Relaxed structures from a DFT study of an O vacancy in a stack of amorphous Al2O3 between TaN(001) electrodes with 4.8 more O per nm²

They can include metastable forms and reference structures, such as a clean host or a free molecule. Learned potentials proposed many of the starting structures, and made any amorphous part.

A periodic cell (Al74N65O122Ta65), relaxed in HSE06:
326
Lattice="11.2093 0 0 0 11.2093 0 0.498 0.6534 28.3626" pbc="T T T"
Ta 6.907 1.464 0.001
N 0.659 0.169 0.103
Ta 2.833 0.634 0.144
N 9.119 1.97 0.124
N 2.331 2.787 0.143
N 6.587 3.67 0.15
N 10.79 4.53 0.092
N 3.914 5.347 0.102
N 5.631 7.97 0.138
Ta 7.843 8.278 0.072
N 9.954 8.872 0.08
N 3.132 9.672 0.146
Ta 5.247 10.232 0.136
Ta 0.995 9.133 0.175
N 7.409 10.552 0.231
Ta 9.677 11.076 0.249
Ta 8.265 6.287 2.024
Ta 4.881 0.958 2.127
N 0.269 2.368 2.13
N 1.655 5.026 2.096
N 6.008 5.86 2.123
Ta 1.257 7.246 2.099
Ta 0.352 0.262 2.217
N 7.038 1.57 2.244
N 4.548 3.185 2.156
N 3.529 7.439 2.159
Ta 10.114 8.835 2.215
N 2.647 0.645 2.275
Ta 9.255 1.92 2.316
Ta 2.394 2.919 2.334
Ta 6.579 3.847 2.327
N 8.692 4.09 2.255
Ta 10.819 4.375 2.285
Ta 3.821 5.273 2.275
N 10.403 6.651 2.283
Ta 5.791 7.944 2.3
N 7.937 8.477 2.277
Ta 2.983 9.512 2.311
N 5.112 9.978 2.331
N 0.908 9.406 2.437
Ta 7.233 10.565 2.365
N 9.426 10.912 2.402
Ta 11.145 2.321 4.323
Ta 1.923 4.95 4.277
Ta 6.173 5.766 4.328
N 8.3 6.36 4.347
N 1.317 7.013 4.332
Ta 2.702 0.827 4.394
N 4.84 1.054 4.444
Ta 4.233 3.152 4.409
N 10.812 4.545 4.44
Ta 3.416 7.614 4.372
Ta 7.682 8.368 4.393
N 10.002 8.877 4.433
N 3.191 9.855 4.442
N 0.609 0.168 4.465
Ta 6.98 1.339 4.465
N 8.979 2.086 4.475
N 2.011 2.849 4.514
N 6.441 3.526 4.454
N 4.034 5.412 4.501
Ta 5.392 10.137 4.489
N 7.619 10.462 4.47
Ta 9.648 11.136 4.507
Ta 8.535 4.25 4.577
N 5.564 7.93 4.556
Ta 1.046 9.188 4.624
Ta 10.411 6.723 4.659
N 1.814 5.124 6.491
Ta 2.875 9.598 6.549
N 2.631 0.653 6.632
N 7.073 1.621 6.582
Ta 9.25 1.776 6.631
N 0.116 2.438 6.585
N 4.477 3.094 6.576
Ta 6.614 3.823 6.587
Ta 8.187 6.137 6.637
Ta 1.197 7.208 6.579
N 3.445 7.476 6.601
Ta 10.046 8.668 6.598
Ta 7.225 10.583 6.558
N 9.424 10.777 6.633
Ta 0.335 0.291 6.671
Ta 2.246 2.959 6.67
N 8.823 3.974 6.687
Ta 11.024 4.508 6.671
Ta 3.9 5.213 6.734
N 6.011 5.879 6.651
N 7.815 8.387 6.714
N 5.045 10.075 6.661
Ta 4.956 0.998 6.762
Ta 5.615 8 6.838
N 0.812 9.378 6.845
N 10.314 6.529 6.864
Ta 6.809 1.428 8.736
Ta 1.758 4.844 8.719
N 2.982 9.646 8.721
N 7.348 10.555 8.723
Ta 9.667 11.084 8.731
Ta 2.427 0.725 8.83
N 9.09 1.919 8.76
Ta 4.444 3.284 8.778
N 6.539 3.611 8.822
Ta 8.593 4.092 8.846
N 10.799 4.471 8.762
N 8.152 6.242 8.849
N 1.391 7.037 8.765
Ta 3.634 7.559 8.795
N 9.909 8.825 8.785
Ta 5.203 9.934 8.844
N 4.674 0.976 8.908
Ta 11.291 2.336 8.92
N 2.225 2.771 8.853
N 3.985 5.406 8.918
N 0.469 11.344 8.9
Ta 10.438 6.714 9.009
Ta 7.679 8.46 9.03
N 5.715 7.785 9.116
Ta 0.84 9.05 9.071
Ta 6.085 5.642 9.339
O 8.745 3.961 10.734
O 2.75 0.707 10.788
O 6.572 1.29 10.777
O 11.261 2.35 10.803
O 4.182 2.96 10.809
O 3.397 7.697 10.825
Al 4.673 0.998 10.913
O 1.824 4.929 10.899
O 10.501 6.405 10.886
O 7.996 8.779 10.873
O 0.796 9.168 10.885
O 4.903 10.248 10.865
O 9.614 11.18 10.885
O 6.122 5.349 11.142
Al 2.863 3.715 11.724
Al 10.599 1.117 11.804
Al 0.587 5.813 11.847
Al 3.84 9.185 11.75
Al 8.865 9.904 11.861
Al 7.658 1.564 12.137
Al 9.561 3.893 12.245
Al 3.191 6.728 12.297
Al 2.471 0.711 12.563
O 9.322 2.137 12.59
O 4.337 1.016 12.717
Al 6.683 4.724 12.718
O 1.468 7.152 12.664
Al 0.893 9.025 12.653
O 2.557 9.964 12.675
O 6.588 2.876 12.812
O 3.491 5.056 12.835
O 7.845 11.092 12.848
O 0.613 0.409 12.89
O 2.076 2.643 12.909
O 11.156 4.48 12.916
O 10.2 9.3 12.866
O 4.31 7.916 13.029
O 8.427 4.908 13.166
O 6.935 7.008 13.205
Al 5.331 2.03 13.743
Al 5.823 8.177 13.849
Al 8.455 6.509 13.887
Al 0.813 3.515 14.232
O 5.487 9.907 14.239
O 5.741 4.841 14.258
O 10.049 7.095 14.413
Al 7.149 10.68 14.435
Al 3.941 4.571 14.514
O 8.015 9.053 14.527
Al 10.014 9.12 14.646
O 0.735 9.218 14.599
Al 0.657 11.468 14.666
O 6.371 1.086 14.766
O 4.196 2.775 14.837
O 2.621 0.342 14.865
O 0.838 1.976 15.141
O 2.25 4.151 15.197
Al 3.988 10.392 15.168
O 10.298 10.946 15.318
Al 2.629 2.15 15.543
O 10.703 4.208 15.538
Al 6.061 5.916 15.598
Al 10.793 5.975 15.601
O 4.014 6.101 15.607
O 7.866 6.365 15.584
O 5.851 7.756 15.654
O 1.267 6.53 15.786
Al 1.56 8.291 15.841
O 3.235 8.872 15.779
Al 7.783 8.194 16.095
O 7.638 10.891 16.316
Al 6.284 0.848 16.51
O 9.506 8.904 16.476
Al 2.539 5.393 16.639
Al 4.273 7.714 16.649
O 4.793 11.087 16.649
Al 9.344 11.08 16.834
Al 9.864 3.441 16.954
O 8.245 4.069 17.029
O 9.977 6.306 17.149
O 9.779 1.685 17.239
O 2.6 1.956 17.341
O 6.188 5.382 17.267
O 3.952 4.343 17.361
Al 8.185 5.851 17.53
O 0.854 8.487 17.47
O 6.384 2.084 17.609
O 7.616 7.588 17.721
Al 10.369 7.94 17.699
O 1.528 4.401 17.808
O 3.103 6.91 17.842
Al 6.711 3.708 17.908
O 5.02 8.746 17.978
Al 4.412 10.385 18.268
Al 2.936 3.409 18.424
O 2.693 10.442 18.392
Al 2.115 0.801 18.585
O 10.251 3.874 18.704
Al 4.765 5.288 18.699
O 9.55 10.903 18.664
Al 1.836 7.762 18.831
Al 6.392 8.041 18.869
Al 10.047 1.412 18.984
Al 0.477 4.803 19.105
O 8.113 5.392 19.287
O 0.581 6.525 19.291
O 9.901 8.258 19.301
O 0.576 1.287 19.383
O 5.902 4.101 19.433
O 5.638 6.649 19.555
O 3.389 4.583 19.739
O 7.26 9.299 19.656
O 5.106 11.15 19.7
O 2.966 1.848 19.871
Al 9.01 9.684 19.982
Al 9.064 4.194 20.23
O 9.251 2.277 20.355
O 1.59 8.471 20.428
O 0.987 3.882 20.562
Al 6.634 5.468 20.583
Al 11.075 7.722 20.591
Al 1.373 2.186 20.729
Al 6.466 10.487 20.775
O 8.192 10.995 21.016
Al 4.387 1.11 21.089
O 10.091 5.294 21.298
O 7.638 4.218 21.415
Al 3.681 4.378 21.44
O 10.021 9.075 21.451
Al 8.725 1.267 21.726
O 4.994 5.508 21.727
O 7.676 6.807 21.809
O 5.936 0.63 21.87
O 5.889 9.13 21.87
O 0.604 6.858 22.041
O 3.529 11.031 22.029
O 4.19 2.763 22.059
Al 0.618 4.946 22.085
O 1.403 1.433 22.266
Al 1.773 8.191 22.351
O 10.163 0.599 22.548
O 2.392 4.961 22.558
Al 9.084 6.079 22.596
O 3.547 8.125 22.604
O 1.085 9.848 22.672
Al 4.475 9.704 22.844
Al 10.534 10.07 22.766
O 7.709 2.044 22.942
Al 6.879 7.985 22.85
O 11.15 3.517 22.982
Al 4.382 6.58 22.989
Al 7.45 3.77 23.085
Al 2.115 11.201 23.093
Al 11.173 1.823 23.395
Al 6.505 0.77 23.555
O 8.779 4.726 23.719
O 5.84 6.996 23.845
O 9.813 7.167 23.832
Al 4.513 3.03 23.867
O 5.969 4.096 23.975
O 7.803 8.824 24.052
O 5.612 10.327 24.099
O 1.589 7.837 24.328
O 5.107 1.497 24.411
O 3.89 5.685 24.426
O 3.18 10.294 24.396
O 0.489 5.26 24.506
O 10.338 9.78 24.501
O 1.054 0.786 24.592
O 2.859 3.174 24.58
Al 10.226 4.072 24.599
Al 2.308 4.923 24.623
O 9.95 2.294 24.657
O 7.784 11.43 24.697
Al 11.335 6.951 24.761
Al 9.23 8.409 25.096
Al 5.536 5.509 25.157
Al 7.006 9.928 25.307
Al 2.476 8.926 25.398
Al 4.504 11.295 25.372
Al 8.851 1.305 25.584
Al 2.058 1.995 25.625
Al 11.283 10.747 25.64
O 9.571 4.542 26.236
O 10.546 7.58 26.208
O 3.292 1.027 26.383
O 4.989 4.15 26.365
O 2.231 5.441 26.374
O 6.456 6.353 26.389
O 3.789 8.333 26.365
O 8.208 9.128 26.416
O 1.345 9.844 26.397
O 7.718 2.191 26.53
O 0.844 2.862 26.466
O 5.753 10.66 26.479
O 10.072 11.619 26.516
Ta 9.305 4.66 28.012
N 8.707 6.747 28.128
N 5.367 1.768 28.207
Ta 4.922 3.822 28.151
Ta 2.307 5.674 28.173
Ta 6.688 6.537 28.227
Ta 3.906 8.174 28.242
Ta 0.52 2.949 28.339
Ta 10.67 7.381 28.332
N 1.747 7.656 28.301

A periodic cell (Al74N65O122Ta65), relaxed in HSE06:
326
Lattice="11.2093 0 0 0 11.2093 0 0.498 0.6534 28.3626" pbc="T T T"
N 0.635 0.17 0.115
Ta 2.832 0.621 0.132
N 2.337 2.767 0.131
N 6.632 3.67 0.133
N 10.798 4.54 0.074
N 3.868 5.364 0.099
N 8.268 6.147 0.086
N 5.543 7.974 0.071
Ta 7.721 8.333 0.099
Ta 0.957 9.144 0.124
Ta 5.258 10.198 0.118
N 9.147 1.925 0.163
N 3.101 9.675 0.179
N 7.407 10.562 0.208
Ta 9.664 10.942 0.237
N 5.926 5.841 2.039
Ta 1.283 7.242 2.026
Ta 4.882 0.939 2.141
N 0.274 2.358 2.127
N 4.55 3.186 2.127
N 1.665 5.041 2.065
Ta 0.327 0.253 2.204
N 7.042 1.561 2.242
Ta 3.785 5.267 2.249
N 10.357 6.655 2.229
N 3.536 7.45 2.18
Ta 5.799 7.941 2.204
Ta 10.059 8.873 2.158
N 2.649 0.651 2.281
Ta 9.286 1.911 2.334
Ta 2.389 2.923 2.33
Ta 6.571 3.844 2.287
N 8.723 4.063 2.295
Ta 10.892 4.384 2.295
Ta 8.132 6.182 2.308
N 7.967 8.407 2.338
N 5.106 9.967 2.319
N 0.889 9.398 2.417
Ta 2.969 9.516 2.355
Ta 7.253 10.527 2.369
N 9.417 10.95 2.451
Ta 11.162 2.312 4.32
Ta 1.875 4.916 4.253
Ta 6.194 5.785 4.264
N 1.344 7.022 4.273
N 0.646 0.179 4.45
Ta 2.738 0.818 4.389
Ta 4.265 3.153 4.376
N 6.465 3.555 4.431
Ta 3.402 7.61 4.399
N 9.999 8.877 4.436
N 3.205 9.847 4.449
N 4.862 1.03 4.453
Ta 6.973 1.36 4.456
N 8.997 2.049 4.478
N 2.05 2.822 4.528
N 10.811 4.54 4.451
N 4.013 5.405 4.461
N 8.362 6.375 4.48
N 5.574 7.911 4.486
Ta 7.693 8.411 4.456
Ta 5.406 10.107 4.464
N 7.622 10.516 4.479
Ta 8.566 4.216 4.612
Ta 1.045 9.202 4.601
Ta 9.692 11.112 4.596
Ta 10.484 6.745 4.671
N 1.835 5.114 6.477
Ta 2.921 9.589 6.536
N 7.081 1.582 6.584
Ta 9.273 1.75 6.631
N 0.12 2.426 6.605
N 4.484 3.099 6.555
Ta 6.653 3.795 6.593
N 6.016 5.851 6.594
Ta 1.214 7.185 6.577
N 3.47 7.469 6.627
Ta 10.09 8.665 6.62
Ta 7.225 10.552 6.58
Ta 0.363 0.249 6.663
N 2.636 0.643 6.653
Ta 2.237 2.949 6.689
N 8.86 3.956 6.709
Ta 11.038 4.536 6.67
Ta 3.903 5.17 6.683
Ta 8.156 6.078 6.651
N 7.867 8.363 6.708
N 5.06 10.09 6.678
N 9.424 10.758 6.68
Ta 4.929 1.015 6.777
Ta 5.661 8.013 6.792
N 10.294 6.54 6.856
N 0.868 9.361 6.862
Ta 6.807 1.453 8.745
Ta 1.782 4.799 8.724
N 1.394 7.023 8.748
N 3.01 9.626 8.721
N 7.348 10.541 8.715
N 9.109 1.888 8.757
Ta 4.476 3.206 8.773
N 6.546 3.632 8.829
N 10.821 4.456 8.774
N 4.05 5.356 8.808
N 9.957 8.812 8.796
Ta 9.698 11.067 8.75
Ta 2.482 0.682 8.932
N 4.683 0.927 8.942
N 2.256 2.719 8.857
Ta 8.621 4.049 8.852
N 8.149 6.204 8.851
Ta 3.616 7.536 8.891
Ta 5.214 9.904 8.886
N 0.505 11.35 8.886
Ta 11.317 2.343 8.962
Ta 10.484 6.701 9.016
Ta 7.702 8.42 8.994
N 5.713 7.757 9.084
Ta 0.884 9.055 9.122
Ta 6.103 5.651 9.378
O 8.783 3.931 10.738
O 3.389 7.358 10.717
O 6.613 1.329 10.757
O 11.298 2.282 10.818
O 4.212 2.946 10.794
O 8.002 8.772 10.823
O 2.743 0.69 10.854
Al 4.703 1.021 10.945
O 1.806 4.84 10.868
O 10.573 6.405 10.878
O 0.857 9.2 10.916
O 4.954 10.262 10.901
O 9.715 11.148 10.864
O 6.152 5.328 11.161
Al 2.898 3.711 11.745
Al 8.905 9.878 11.803
Al 10.651 1.072 11.888
Al 0.673 5.833 11.857
Al 7.712 1.603 12.101
Al 9.598 3.91 12.262
Al 3.282 6.796 12.342
Al 4.252 9.6 12.381
O 9.371 2.149 12.59
O 4.43 0.992 12.72
O 1.531 7.189 12.681
Al 0.941 9.09 12.705
Al 2.463 0.733 12.764
Al 6.705 4.708 12.758
O 3.495 5.073 12.827
O 10.18 9.209 12.82
O 2.594 9.973 12.786
O 7.942 11.124 12.757
O 2.128 2.617 12.903
O 6.635 2.846 12.857
O 11.19 4.508 12.917
O 4.512 7.886 12.928
O 0.577 0.334 13.036
O 8.448 4.88 13.181
O 7.024 7.036 13.211
Al 5.452 1.925 13.828
Al 6.011 8.288 13.879
Al 8.434 6.44 14.003
O 5.176 9.935 13.954
Al 0.776 3.578 14.284
O 5.758 4.897 14.251
Al 3.986 4.568 14.499
O 10.024 7.08 14.458
O 7.895 9.121 14.52
Al 7.916 10.962 14.527
Al 9.967 8.966 14.58
O 2.75 0.467 14.729
O 0.609 9.227 14.655
O 6.628 0.997 14.82
O 4.288 2.776 14.811
Al 0.423 11.493 14.947
O 9.731 11.056 15.002
O 0.797 2.028 15.081
O 2.284 4.142 15.164
Al 3.912 10.392 15.165
Al 2.654 2.176 15.469
O 10.65 4.226 15.553
Al 6.035 6.01 15.594
O 4.026 6.113 15.606
O 7.811 6.299 15.624
Al 10.782 5.981 15.67
O 5.829 7.894 15.664
O 1.261 6.515 15.797
O 3.16 8.864 15.771
Al 1.492 8.305 15.889
Al 7.654 8.706 16.278
O 9.575 9.008 16.468
O 7.643 10.645 16.54
Al 6.318 0.699 16.559
Al 2.558 5.335 16.649
O 4.797 11.012 16.605
Al 4.236 7.746 16.656
Al 9.55 11.008 16.905
Al 9.754 3.444 16.953
O 8.146 4.082 17.047
O 9.643 1.682 17.228
O 2.556 1.879 17.227
O 9.923 6.332 17.166
O 6.107 5.462 17.27
O 3.959 4.253 17.353
O 6.325 2.05 17.531
Al 8.086 5.911 17.48
O 0.827 8.387 17.53
Al 1.469 0.472 17.727
O 7.576 7.702 17.699
Al 10.32 7.946 17.716
Al 6.565 3.703 17.818
O 1.538 4.32 17.772
O 3.123 6.843 17.861
O 4.937 8.779 18.008
Al 4.263 10.441 18.269
O 2.562 10.456 18.277
Al 2.964 3.238 18.419
O 10.202 3.875 18.675
Al 4.674 5.324 18.682
O 9.542 10.907 18.747
Al 1.822 7.657 18.862
Al 6.326 8.072 18.881
Al 10.008 1.446 18.977
Al 0.497 4.71 19.071
O 0.559 1.295 19.181
O 8.079 5.477 19.273
O 0.573 6.43 19.339
O 9.875 8.241 19.324
O 5.853 4.119 19.386
O 5.592 6.671 19.561
O 3.32 4.64 19.706
O 7.231 9.301 19.677
O 5.067 11.142 19.679
O 3.09 2.004 19.881
Al 8.983 9.672 20.021
Al 9.022 4.236 20.177
O 9.216 2.293 20.355
O 1.566 8.402 20.445
Al 1.439 2.058 20.53
O 0.941 3.78 20.531
Al 6.596 5.461 20.519
Al 11.036 7.654 20.599
Al 6.423 10.498 20.764
Al 4.348 1.151 21.012
O 8.155 10.975 21.066
O 10.064 5.298 21.279
O 7.604 4.235 21.379
Al 3.65 4.35 21.387
O 9.988 9.035 21.48
Al 8.698 1.27 21.709
O 4.963 5.494 21.711
O 5.898 0.652 21.846
O 7.684 6.832 21.834
O 5.865 9.136 21.881
Al 0.601 4.898 21.985
O 3.516 11.044 21.997
O 1.351 1.407 22.147
O 4.217 2.788 22.082
O 0.56 6.83 22.083
Al 1.742 8.173 22.333
O 10.131 0.596 22.549
O 2.356 4.946 22.54
Al 9.085 6.094 22.596
O 3.518 8.129 22.613
O 1.063 9.835 22.674
Al 4.445 9.721 22.824
Al 10.51 10.067 22.755
O 7.695 2.057 22.938
Al 6.866 7.994 22.85
O 11.154 3.554 22.997
Al 7.435 3.788 23.047
Al 4.363 6.577 22.954
Al 2.088 11.214 23.014
Al 11.172 1.843 23.312
Al 6.483 0.785 23.524
O 8.77 4.727 23.706
Al 4.521 3.042 23.839
O 5.818 6.994 23.84
O 9.785 7.161 23.886
O 5.979 4.111 23.983
O 7.772 8.818 24.087
O 5.589 10.34 24.095
O 5.111 1.516 24.426
O 3.875 5.685 24.405
O 1.567 7.834 24.351
O 3.16 10.319 24.374
O 1.055 0.812 24.536
Al 2.288 4.91 24.54
O 10.317 9.783 24.502
O 9.962 2.299 24.637
O 2.865 3.171 24.566
Al 10.222 4.079 24.573
O 0.471 5.251 24.599
O 7.76 11.439 24.696
Al 11.319 6.943 24.774
Al 5.542 5.539 25.104
Al 9.214 8.422 25.111
Al 6.977 9.939 25.295
Al 4.488 11.305 25.343
Al 2.472 8.945 25.37
Al 8.856 1.31 25.547
Al 2.057 1.993 25.584
Al 11.284 10.784 25.586
O 9.544 4.544 26.248
O 10.539 7.576 26.252
O 3.28 1.032 26.392
O 5.016 4.188 26.373
O 2.259 5.349 26.352
O 6.495 6.357 26.372
O 3.783 8.377 26.359
O 1.338 9.884 26.375
O 7.742 2.187 26.538
O 0.85 2.83 26.474
O 8.171 9.132 26.45
O 5.728 10.674 26.48
O 10.075 11.627 26.498
Ta 9.338 4.62 28.019
Ta 4.945 3.849 28.141
Ta 2.231 5.535 28.133
N 5.367 1.762 28.229
Ta 6.682 6.558 28.189
N 1.764 7.619 28.165
Ta 3.844 8.183 28.247
Ta 0.536 3.003 28.322
Ta 10.869 7.512 28.329
N 10.409 9.509 28.347
Ta 7.397 2.132 28.351

A periodic cell (Al74N65O123Ta65), relaxed in HSE06:
327
Lattice="11.2093 0 0 0 11.2093 0 0.498 0.6534 28.3626" pbc="T T T"
N 0.664 0.164 0.106
Ta 2.843 0.627 0.123
N 9.141 1.968 0.129
N 2.349 2.786 0.145
N 10.805 4.521 0.088
N 3.933 5.344 0.106
N 5.63 7.963 0.126
Ta 7.843 8.278 0.059
N 9.956 8.856 0.074
N 3.139 9.662 0.141
Ta 5.25 10.223 0.116
N 6.591 3.662 0.153
Ta 0.999 9.136 0.166
N 7.416 10.544 0.228
Ta 9.683 11.064 0.234
Ta 8.294 6.295 2.002
Ta 4.875 0.955 2.127
N 0.278 2.362 2.124
N 1.676 5.008 2.113
N 6.046 5.868 2.127
Ta 1.254 7.235 2.098
Ta 0.363 0.25 2.212
N 4.554 3.178 2.153
N 3.525 7.427 2.158
Ta 10.128 8.849 2.2
N 2.653 0.634 2.264
N 7.043 1.531 2.251
Ta 9.27 1.904 2.312
Ta 2.412 2.9 2.332
Ta 6.578 3.822 2.333
N 8.695 4.086 2.253
Ta 10.826 4.367 2.285
Ta 3.85 5.273 2.283
N 10.417 6.651 2.269
Ta 5.788 7.971 2.285
N 7.957 8.449 2.289
Ta 2.989 9.501 2.3
N 5.113 9.999 2.327
N 0.921 9.393 2.441
Ta 7.258 10.516 2.36
N 9.432 10.912 2.406
Ta 11.165 2.301 4.327
Ta 1.951 4.93 4.293
Ta 6.179 5.744 4.331
N 8.309 6.341 4.326
N 1.339 6.996 4.329
Ta 2.713 0.804 4.379
N 4.846 1.046 4.443
Ta 4.244 3.15 4.412
N 6.456 3.506 4.447
N 10.83 4.527 4.435
Ta 3.438 7.607 4.384
Ta 7.695 8.346 4.412
N 10.015 8.862 4.432
N 3.208 9.845 4.436
N 0.632 0.151 4.458
Ta 6.987 1.316 4.471
N 8.986 2.065 4.469
N 2.03 2.823 4.518
N 4.05 5.41 4.508
N 5.583 7.913 4.544
Ta 5.401 10.13 4.484
N 7.634 10.449 4.459
Ta 9.676 11.111 4.523
Ta 8.552 4.238 4.566
Ta 1.068 9.178 4.626
Ta 10.431 6.71 4.654
N 1.835 5.115 6.496
Ta 2.902 9.593 6.549
N 2.652 0.632 6.644
N 7.086 1.603 6.592
Ta 9.252 1.759 6.623
N 0.122 2.396 6.61
N 4.481 3.086 6.579
Ta 6.635 3.818 6.553
N 6.033 5.862 6.648
Ta 8.205 6.135 6.625
Ta 1.216 7.19 6.578
N 3.457 7.463 6.616
Ta 10.068 8.65 6.6
Ta 7.242 10.566 6.554
N 9.444 10.762 6.634
Ta 0.366 0.246 6.661
Ta 2.238 2.943 6.677
N 8.834 3.965 6.69
Ta 11.044 4.493 6.652
Ta 3.92 5.196 6.738
N 7.838 8.374 6.705
N 5.069 10.064 6.66
Ta 4.964 0.992 6.76
Ta 5.628 7.983 6.836
N 10.338 6.513 6.87
N 0.839 9.345 6.865
Ta 6.827 1.432 8.743
Ta 1.787 4.798 8.732
N 2.999 9.628 8.723
N 7.364 10.539 8.708
Ta 9.69 11.075 8.736
N 9.111 1.91 8.758
N 2.244 2.709 8.844
Ta 4.47 3.243 8.789
N 6.58 3.627 8.788
N 10.834 4.44 8.752
N 8.172 6.206 8.838
N 1.4 7.023 8.764
Ta 3.651 7.536 8.825
N 9.945 8.797 8.784
Ta 2.485 0.668 8.905
N 4.706 0.94 8.906
Ta 8.668 4.062 8.878
N 4.02 5.377 8.918
Ta 5.224 9.909 8.853
N 0.506 11.338 8.887
Ta 11.3 2.31 8.974
Ta 7.706 8.422 9.016
Ta 10.461 6.684 9.051
N 5.735 7.762 9.109
Ta 0.868 9.039 9.119
Ta 6.102 5.636 9.366
O 8.833 3.968 10.729
O 2.805 0.656 10.81
O 6.614 1.314 10.754
O 11.283 2.249 10.817
O 4.236 2.925 10.764
O 3.422 7.672 10.829
O 7.977 8.758 10.842
Al 4.731 0.977 10.946
O 1.816 4.793 10.864
O 10.57 6.349 10.878
O 0.824 9.217 10.915
O 4.938 10.209 10.852
O 9.626 11.165 10.869
O 6.158 5.342 11.143
Al 2.916 3.651 11.733
Al 3.882 9.154 11.79
Al 8.804 9.917 11.838
Al 10.597 1.064 11.885
Al 0.65 5.734 11.882
Al 7.634 1.58 12.177
Al 9.528 3.895 12.316
Al 3.225 6.7 12.351
O 9.313 2.125 12.585
Al 2.577 0.707 12.72
O 4.479 1.01 12.719
O 1.542 6.967 12.708
Al 0.801 9.495 12.69
O 2.62 9.98 12.683
O 2.189 2.509 12.825
O 6.613 2.918 12.831
Al 6.67 4.844 12.811
O 3.57 4.997 12.788
O 10.126 9.294 12.805
O 7.766 11.079 12.796
O 11.147 4.416 12.932
O 0.589 11.426 12.923
O 4.365 7.895 13.023
O 8.438 4.951 13.181
O 6.882 6.91 13.234
Al 5.394 2.056 13.811
Al 5.857 8.175 13.908
Al 8.402 6.528 14.03
O 5.462 9.92 14.214
O 5.714 4.823 14.318
Al 0.651 3.611 14.398
Al 7.135 10.681 14.43
Al 3.923 4.563 14.519
O 9.998 7.158 14.473
O 7.94 8.98 14.506
Al 9.9 9.138 14.586
O 0.637 9.313 14.61
O 2.689 0.402 14.71
O 6.459 1.101 14.831
O 4.188 2.781 14.825
Al 0.473 11.425 14.894
O 0.772 1.99 15
O 9.886 11.006 14.996
O 2.203 4.141 15.157
Al 3.955 10.393 15.15
Al 2.59 2.147 15.449
O 10.607 4.265 15.594
Al 6.037 5.942 15.634
O 3.936 6.082 15.601
O 7.809 6.196 15.628
Al 10.733 6.044 15.664
O 5.774 7.764 15.668
O 1.223 6.535 15.795
Al 1.483 8.324 15.829
O 3.165 8.879 15.757
Al 7.693 8.775 16.31
O 7.363 10.559 16.369
O 9.561 9.077 16.523
Al 6.236 0.748 16.567
Al 2.519 5.352 16.647
Al 4.217 7.73 16.646
O 4.676 11.105 16.643
O 0.475 11.148 16.715
Al 9.849 11.053 16.839
Al 9.748 3.469 17.007
O 8.138 4.075 17.115
O 9.709 1.72 17.249
O 2.522 1.89 17.233
O 9.907 6.369 17.179
O 6.088 5.438 17.311
O 3.935 4.264 17.36
Al 8.083 5.919 17.489
O 0.839 8.408 17.496
O 6.334 2.042 17.61
O 7.56 7.698 17.672
Al 10.332 7.98 17.713
O 1.516 4.33 17.78
Al 6.566 3.698 17.88
O 3.119 6.857 17.87
Al 1.591 0.516 17.952
O 4.946 8.791 17.982
Al 4.285 10.436 18.288
Al 2.946 3.263 18.418
O 2.596 10.431 18.453
O 10.204 3.939 18.709
Al 4.663 5.338 18.687
O 9.565 10.917 18.703
Al 1.829 7.718 18.847
Al 6.327 8.083 18.862
Al 9.999 1.439 18.992
Al 0.505 4.755 19.09
O 0.555 1.306 19.265
O 8.066 5.509 19.291
O 0.591 6.473 19.339
O 9.885 8.255 19.323
O 5.833 4.134 19.431
O 5.583 6.694 19.565
O 3.306 4.653 19.714
O 7.242 9.313 19.659
O 5.092 11.163 19.684
O 3.074 2.004 19.872
Al 8.998 9.698 19.986
Al 9.026 4.27 20.179
O 9.213 2.318 20.352
O 1.567 8.437 20.446
Al 6.594 5.491 20.527
Al 1.444 2.108 20.578
O 0.949 3.818 20.551
Al 11.044 7.677 20.598
Al 6.446 10.517 20.75
Al 4.363 1.162 21.003
O 8.175 11.003 21.036
O 10.073 5.328 21.286
O 7.614 4.264 21.39
Al 3.656 4.375 21.391
O 10 9.065 21.471
Al 8.704 1.293 21.703
O 4.963 5.519 21.721
O 5.915 0.668 21.845
O 7.676 6.844 21.828
O 5.88 9.159 21.869
Al 0.609 4.929 22.001
O 3.529 11.07 22.007
O 4.216 2.802 22.075
O 0.581 6.853 22.086
O 1.375 1.443 22.187
Al 1.757 8.205 22.313
O 10.141 0.623 22.545
O 2.365 4.962 22.556
Al 9.074 6.102 22.587
O 3.531 8.159 22.606
O 1.077 9.862 22.676
Al 10.524 10.094 22.745
Al 6.869 8.014 22.837
Al 4.465 9.744 22.81
O 7.705 2.076 22.941
O 11.153 3.573 23.002
Al 7.438 3.805 23.049
Al 4.363 6.605 22.957
Al 2.103 11.234 23.028
Al 11.179 1.86 23.326
Al 6.495 0.802 23.52
O 8.769 4.744 23.714
Al 4.524 3.054 23.832
O 5.822 7.022 23.84
O 9.794 7.173 23.859
O 5.977 4.128 23.98
O 7.786 8.84 24.061
O 5.602 10.355 24.092
O 1.585 7.852 24.339
O 5.121 1.532 24.423
O 3.876 5.72 24.413
O 3.174 10.333 24.388
O 10.332 9.8 24.494
O 1.063 0.818 24.555
O 9.975 2.311 24.648
O 2.875 3.195 24.576
Al 10.226 4.095 24.571
Al 2.298 4.935 24.552
O 0.485 5.266 24.607
Al 11.333 6.963 24.74
O 7.774 11.454 24.687
Al 5.54 5.559 25.094
Al 9.227 8.431 25.079
Al 7.002 9.952 25.284
Al 4.507 11.319 25.339
Al 2.473 8.961 25.364
Al 8.869 1.316 25.544
Al 2.071 2.004 25.582
Al 11.298 10.777 25.601
O 9.553 4.529 26.241
O 10.558 7.593 26.216
O 3.295 1.043 26.388
O 4.998 4.175 26.359
O 2.28 5.422 26.373
O 6.443 6.359 26.385
O 3.777 8.346 26.358
O 8.205 9.143 26.418
O 1.348 9.87 26.394
O 7.746 2.18 26.54
O 0.871 2.843 26.48
O 5.743 10.671 26.476
O 10.085 11.629 26.508
Ta 9.305 4.663 28.005
Ta 4.93 3.84 28.119
Ta 2.323 5.655 28.147
N 8.711 6.748 28.112
N 5.382 1.78 28.216
Ta 6.688 6.526 28.21
Ta 3.928 8.167 28.207
Ta 0.54 2.942 28.325
Ta 10.686 7.37 28.294
N 1.77 7.651 28.311
Ta 7.427 2.102 28.356
